Relaxed crystal structures

Ca3Ga2As4 (C2/c), relaxed in r2SCAN:
{"group": "C2/c", "cell": {"a": 12.971, "b": 10.154, "c": 6.637, "beta": 91.47}, "sites": [["Ca", "4e", 0, 0.1009, 0.25], ["Ca", "8f", 0.1226, 0.3743, 0.9796], ["Ga", "8f", 0.2029, 0.1213, 0.5914], ["As", "8f", 0.112, 0.3291, 0.479], ["As", "8f", 0.1522, 0.0902, 0.9396]]}

Os3Sb2As4 (P21/c), no spin, relaxed in r2SCAN:
{"group": "P2_1/c", "cell": {"a": 8.374, "b": 6.391, "c": 6.416, "beta": 103.09}, "sites": [["Os", "2a", 0, 0, 0], ["Os", "4e", 0.3213, 0.9927, 0.333], ["As", "4e", 0.0554, 0.3669, 0.8835], ["Sb", "4e", 0.3885, 0.3671, 0.2255], ["As", "4e", 0.7324, 0.3581, 0.5418]]}

Os3Sb2As4 (P21/c), relaxed in r2SCAN:
{"group": "P2_1/c", "cell": {"a": 8.373, "b": 6.397, "c": 6.419, "beta": 103.37}, "sites": [["Os", "2a", 0, 0, 0], ["Os", "4e", 0.3351, 0.0131, 0.3391], ["As", "4e", 0.0587, 0.3649, 0.8832], ["As", "4e", 0.3954, 0.3623, 0.2117], ["Sb", "4e", 0.7213, 0.3635, 0.5553]]}

Os3Sb2As4 (P21), relaxed in r2SCAN:
{"group": "P2_1", "cell": {"a": 8.375, "b": 6.391, "c": 6.418, "beta": 103.07}, "sites": [["Os", "2a", 0.0074, 0.99, 0.7612], ["Os", "2a", 0.3358, 0.0088, 0.078], ["Os", "2a", 0.657, 0.0019, 0.4111], ["Sb", "2a", 0.0571, 0.3635, 0.6379], ["As", "2a", 0.3969, 0.362, 0.9609], ["As", "2a", 0.721, 0.3675, 0.3], ["As", "2a", 0.9365, 0.638, 0.8714], ["As", "2a", 0.6092, 0.6377, 0.5357], ["Sb", "2a", 0.2774, 0.6344, 0.1924]]}

Os3Sb2As4 (P-1), no spin, relaxed in r2SCAN:
{"group": "P-1", "cell": {"a": 8.377, "b": 7.111, "c": 6.415, "alpha": 102.32, "beta": 103.02, "gamma": 109.02}, "sites": [["Os", "1a", 0, 0, 0], ["Os", "1e", 0.5, 0.5, 0], ["Os", "2i", 0.3287, 0.0088, 0.3216], ["Os", "2i", 0.8271, 0.505, 0.3286], ["As", "2i", 0.1824, 0.354, -0.0041], ["As", "2i", 0.5117, 0.3701, 0.3368], ["Sb", "2i", 0.8439, 0.3676, 0.6798], ["As", "2i", 0.2204, 0.8525, 0.9044], ["Sb", "2i", 0.5702, 0.874, 0.2362], ["As", "2i", 0.8971, 0.8649, 0.5734]]}

Os3As4Te2 (P21/c), relaxed in r2SCAN:
{"group": "P2_1/c", "cell": {"a": 8.6, "b": 6.295, "c": 6.375, "beta": 96.4}, "sites": [["Os", "2a", 0, 0, 0], ["Os", "4e", 0.3031, 0.9923, 0.2842], ["As", "4e", 0.0527, 0.3678, 0.8747], ["Te", "4e", 0.393, 0.3757, 0.176], ["As", "4e", 0.7448, 0.3555, 0.5732]]}

OsAsTe (P21/c), no spin, relaxed in r2SCAN:
{"group": "P2_1/c", "cell": {"a": 6.403, "b": 6.332, "c": 6.458, "beta": 112.9}, "sites": [["Os", "4e", 0.2154, 0.9911, 0.2042], ["Te", "4e", 0.3448, 0.3758, 0.1311], ["As", "4e", 0.8537, 0.3558, 0.6705]]}

Ru3As4Te2 (P21/c), relaxed in r2SCAN:
{"group": "P2_1/c", "cell": {"a": 8.556, "b": 6.293, "c": 6.359, "beta": 97.06}, "sites": [["Ru", "2a", 0, 0, 0], ["Ru", "4e", 0.3023, 0.9918, 0.2856], ["As", "4e", 0.0522, 0.3686, 0.8745], ["Te", "4e", 0.3925, 0.3752, 0.1789], ["As", "4e", 0.7456, 0.3557, 0.5726]]}
